Relaxed structures from a DFT study of the reaction Si-O + H2O → Si-OH + H-O of one molecule with one Si-O bond in phosphosilicate glass with one P to eight Si (modelled as Si32P4O74)

They can include metastable forms, forms that only their symmetry keeps from distorting, and reference structures, such as a clean host or a free molecule. Many lattices were held, and may come from another functional. Learned potentials proposed many of the starting structures, and made any amorphous part.

A cell of the film with the gas or its products, at a minimum along the reaction's path (2 H, 75 O, 4 P and 32 Si atoms), relaxed in r2SCAN+rVV10:
113
Lattice="11.4814 -0.0971 -0.2241 -0.0976 11.6864 0.1578 -0.2229 0.1594 11.5289" pbc="T T T"
O 8.582 8.261 0.005
Si 11.385 2.203 0.288
O 7.818 3.443 0.275
Si 0.318 8.504 0.314
Si 9.197 4.275 0.415
O 10.563 0.789 0.472
Si 2.942 7.98 0.799
O 2.317 0.235 0.936
O 6.024 8.58 0.965
O 8.601 10.845 1.032
P 5.611 7.194 1.133
O 10.92 9.298 1.121
O 1.733 4.816 1.203
O 3.259 9.507 1.223
O 5.558 0.812 1.286
O 1.405 7.774 1.281
O 4.085 7.019 1.509
P 9.545 0.275 1.584
O 9.564 4.71 1.906
O 0.548 2.674 1.975
Si 2.682 10.732 2.088
O 8.78 1.347 2.199
P 1.61 3.808 2.241
O 6.383 6.478 2.29
O 2.921 2.975 2.499
Si 11.299 9.858 2.589
O 5.327 4.159 2.725
Si 5.282 0.429 2.828
O 10.355 11.19 2.763
O 1.374 10.341 2.959
O 3.855 11.195 3.092
Si 4.244 3.185 3.434
Si 6.255 5.295 3.413
Si 9.295 4.944 3.469
O 1.164 4.345 3.645
O 4.938 1.765 3.692
O 10.907 8.798 3.701
O 6.462 11.375 3.655
O 7.724 4.77 3.777
O 9.733 6.447 3.859
O 10.17 3.861 4.286
Si 10.658 7.517 4.627
Si 0.244 3.672 4.82
O 3.732 3.925 4.777
O 5.551 5.772 4.8
O 0.596 2.092 4.919
O 3.096 6.588 5.109
Si 7.007 10.991 5.115
O 8.087 9.782 5.153
O 0.543 6.902 5.292
Si 4.109 5.368 5.44
O 7.624 0.591 5.775
O 1.948 8.948 5.891
O 5.721 10.378 5.898
O 10.216 0.726 5.975
Si 1.94 7.327 5.982
O 9.948 8.07 5.963
Si 0.316 1.155 6.228
O 0.596 4.339 6.251
O 1.055 11.469 6.269
Si 8.626 8.87 6.395
Si 8.827 1.188 6.668
O 3.526 10.934 6.706
O 8.69 2.792 6.778
Si 2.018 10.283 6.786
O 7.535 7.753 6.854
O 4.027 5.079 7.035
P 4.791 10.093 7.072
O 4.488 8.662 7.268
O 0.685 2.079 7.536
O 2.077 6.775 7.515
O 8.376 5.298 7.558
O 8.974 9.823 7.641
Si 0.539 3.696 7.752
Si 8.956 3.846 7.985
Si 2.903 5.515 8.135
Si 7.721 6.695 8.069
O 8.862 0.588 8.189
O 10.578 3.921 8.228
O 1.768 9.86 8.323
O 5.426 10.784 8.318
O 1.821 4.35 8.517
O 11.138 11.101 8.556
Si 9.547 10.893 8.699
O 6.31 6.445 8.807
H 4.666 8.49 8.903
O 8.741 7.408 9.106
O 8.122 3.313 9.272
O 3.791 5.91 9.457
Si 0.995 10.639 9.507
O 1.993 0.206 9.802
O 4.966 8.725 9.821
Si 5.359 5.784 9.92
Si 5.454 10.244 9.908
O 5.728 4.225 10.018
O 9.425 10.412 10.226
H 3.107 7.193 10.293
Si 6.935 3.212 10.373
O 6.95 10.405 10.426
O 6.256 1.753 10.471
Si 9.118 7.275 10.664
O 2.65 7.916 10.749
O 0.698 9.715 10.778
O 4.599 11.297 10.776
O 10.702 7.466 10.853
O 3.617 1.919 10.995
O 0.903 2.225 11.017
Si 2.165 1.195 11.059
O 8.719 5.779 11.086
Si 5 1.077 11.236
O 10.194 3.546 11.342
Si 8.249 10.016 11.26
O 5.574 6.413 11.415

A cell of the film after the reaction (2 H, 75 O, 4 P and 32 Si atoms), relaxed in r2SCAN+rVV10:
113
Lattice="11.4814 -0.0971 -0.2241 -0.0976 11.6864 0.1578 -0.2229 0.1594 11.5289" pbc="T T T"
O 8.592 8.26 0.004
Si 11.385 2.189 0.285
O 7.816 3.416 0.263
Si 0.352 8.479 0.305
Si 9.191 4.254 0.408
O 10.558 0.776 0.465
O 2.313 0.207 0.939
Si 3.012 8.018 0.893
O 5.977 8.566 0.861
O 8.581 10.842 0.99
P 5.611 7.179 1.132
O 10.993 9.307 1.119
O 1.722 4.79 1.179
O 1.456 7.727 1.225
O 5.546 0.766 1.251
O 3.287 9.507 1.456
P 9.518 0.27 1.556
O 4.117 7.015 1.619
O 9.551 4.68 1.901
O 0.561 2.645 1.971
O 8.747 1.345 2.157
P 1.615 3.792 2.226
Si 2.669 10.788 2.189
O 6.454 6.53 2.284
O 2.939 2.974 2.488
Si 11.29 9.877 2.6
O 5.317 4.248 2.68
Si 5.302 0.476 2.818
O 10.298 11.175 2.751
O 1.34 10.425 3.041
O 3.824 11.333 3.174
Si 4.273 3.238 3.397
Si 6.266 5.345 3.404
Si 9.289 4.933 3.46
O 5.043 1.854 3.64
O 1.165 4.337 3.626
O 6.49 11.397 3.604
O 10.888 8.802 3.695
O 7.718 4.779 3.784
O 9.74 6.439 3.826
O 10.166 3.853 4.277
Si 10.643 7.513 4.612
O 3.753 3.953 4.747
Si 0.244 3.672 4.804
O 5.551 5.819 4.786
O 0.599 2.092 4.905
O 3.086 6.607 5.081
Si 7.017 11.009 5.07
O 8.058 9.77 5.151
O 0.533 6.915 5.285
Si 4.109 5.396 5.422
O 7.634 0.594 5.75
O 5.676 10.451 5.801
O 9.911 8.045 5.943
O 1.954 8.959 5.866
O 10.216 0.736 5.96
Si 1.935 7.334 5.967
Si 0.316 1.165 6.217
O 0.59 4.345 6.231
O 1.043 11.472 6.259
Si 8.604 8.858 6.393
Si 8.828 1.192 6.654
O 3.51 10.962 6.689
O 8.678 2.793 6.768
Si 2.009 10.289 6.764
O 7.511 7.758 6.884
O 4.011 5.103 7.011
P 4.796 10.145 6.999
O 4.535 8.701 7.194
O 0.682 2.089 7.524
O 2.078 6.798 7.5
O 8.353 5.297 7.562
O 8.98 9.816 7.626
Si 0.535 3.71 7.735
Si 8.947 3.846 7.976
Si 2.9 5.538 8.138
Si 7.709 6.691 8.094
O 8.865 0.581 8.171
O 10.569 3.928 8.208
O 5.467 10.826 8.236
O 1.783 9.857 8.301
O 1.807 4.37 8.496
O 11.147 11.092 8.531
H 4.772 8.524 8.692
Si 9.556 10.888 8.678
O 6.311 6.45 8.855
O 8.755 7.398 9.113
O 8.124 3.3 9.263
O 3.788 5.877 9.444
Si 0.996 10.618 9.487
O 4.95 8.763 9.664
O 1.991 0.175 9.81
Si 5.485 10.277 9.818
Si 5.322 5.759 9.93
O 5.726 4.205 10.014
O 9.446 10.407 10.207
H 3.675 8.314 10.346
O 6.975 10.37 10.347
O 6.255 1.732 10.447
Si 6.932 3.197 10.36
Si 9.124 7.259 10.674
O 0.701 9.659 10.727
O 4.613 11.277 10.719
O 2.871 8.029 10.843
O 10.703 7.439 10.888
O 3.61 1.888 10.982
O 0.899 2.2 11.012
Si 2.157 1.168 11.063
O 8.708 5.765 11.09
Si 4.997 1.056 11.207
Si 8.258 10.005 11.224
O 10.196 3.533 11.339
O 5.536 6.369 11.439

A cell of the film after the gas was taken out (74 O, 4 P and 32 Si atoms), relaxed in r2SCAN+rVV10:
110
Lattice="11.4814 -0.0971 -0.2241 -0.0976 11.6864 0.1578 -0.2229 0.1594 11.5289" pbc="T T T"
O 10.327 3.344 -0.145
Si 5.178 1.034 -0.031
O 8.945 8.286 -0.027
Si 11.27 2.147 0.342
O 7.755 3.54 0.317
Si 9.168 4.316 0.439
Si 3.52 8.345 0.433
O 10.43 0.743 0.5
O 8.373 10.835 0.728
O 0.204 9.244 0.939
O 1.517 4.84 1.109
P 5.932 7.215 1.098
O 6.511 8.556 1.136
O 2.105 0.263 1.175
O 4.373 7.232 1.3
O 3.203 9.604 1.363
P 9.419 0.006 1.479
O 5.387 1.04 1.579
O 9.515 4.778 1.93
O 0.429 2.694 2.013
P 1.443 3.895 2.207
O 6.512 6.299 2.209
Si 2.528 10.744 2.275
O 8.719 0.909 2.375
O 10.216 10.629 2.354
O 2.775 3.119 2.516
Si -0.102 9.592 2.474
O 5.224 4.126 2.753
O 10.91 8.179 3.014
Si 5.028 0.557 3.088
O 1.262 10.185 3.11
O 3.636 11.278 3.292
Si 6.246 5.201 3.392
Si 4.05 3.305 3.513
Si 9.236 4.785 3.518
O 0.995 4.535 3.575
O 7.664 4.562 3.781
O 4.629 1.875 3.946
O 6.098 11.427 3.983
O 9.694 6.193 4.149
O 10.126 3.629 4.207
Si 10.693 7.421 4.42
O 5.577 5.821 4.736
Si 0.217 3.775 4.804
O 3.568 4.166 4.784
O 0.855 2.297 4.895
O 3.169 6.816 5.058
O 7.924 9.881 5.111
O 0.606 7.024 5.259
Si 7.007 11.198 5.274
O 7.904 0.862 5.448
Si 4.121 5.563 5.418
O 10.05 8.433 5.48
O 1.992 9.132 5.771
O 10.444 0.973 5.932
Si 1.991 7.522 5.922
O 1.286 11.711 6.123
Si 0.544 1.37 6.193
O 0.407 4.488 6.246
Si 8.724 8.974 6.193
Si 8.99 1.374 6.508
O 3.771 10.974 6.49
Si 2.21 10.492 6.589
O 7.832 7.736 6.737
O 6.165 10.919 6.664
O 8.801 2.947 6.773
O 4.074 5.311 7.016
O 4.855 8.72 6.99
P 4.921 10.164 7.197
O 9.207 9.871 7.432
O 0.908 2.271 7.52
O 2.15 7.034 7.475
O 8.439 5.331 7.691
Si 0.581 3.867 7.757
O 8.844 0.641 7.958
Si 7.867 6.799 8.049
Si 9.017 3.878 8.081
Si 2.968 5.78 8.131
O 1.954 10.206 8.14
O 10.643 3.941 8.342
O 1.843 4.628 8.45
Si 9.562 10.991 8.52
O 11.151 11.335 8.495
O 6.402 6.693 8.727
O 4.847 10.609 8.694
O 8.91 7.481 9.091
O 8.13 3.264 9.312
Si 0.962 10.66 9.306
O 3.876 6.127 9.445
Si 5.456 5.969 9.812
O 5.814 4.401 9.896
O 0.448 9.298 9.962
O 9.203 10.511 9.999
O 6.743 9.774 10.245
Si 5.172 10.129 10.222
O 1.804 11.601 10.299
Si 6.905 3.318 10.393
O 6.109 1.935 10.647
Si 9.313 7.213 10.628
O 4.167 8.928 10.652
O 10.902 7.107 10.855
O 8.731 5.774 11.036
Si 8.14 9.887 11.044
O 3.482 1.801 11.128
O 0.786 2.122 11.071
Si 2.03 1.087 11.237
O 4.859 11.342 11.205
O 5.864 6.59 11.284
Si 0.457 8.403 11.289
O 1.925 7.803 11.539
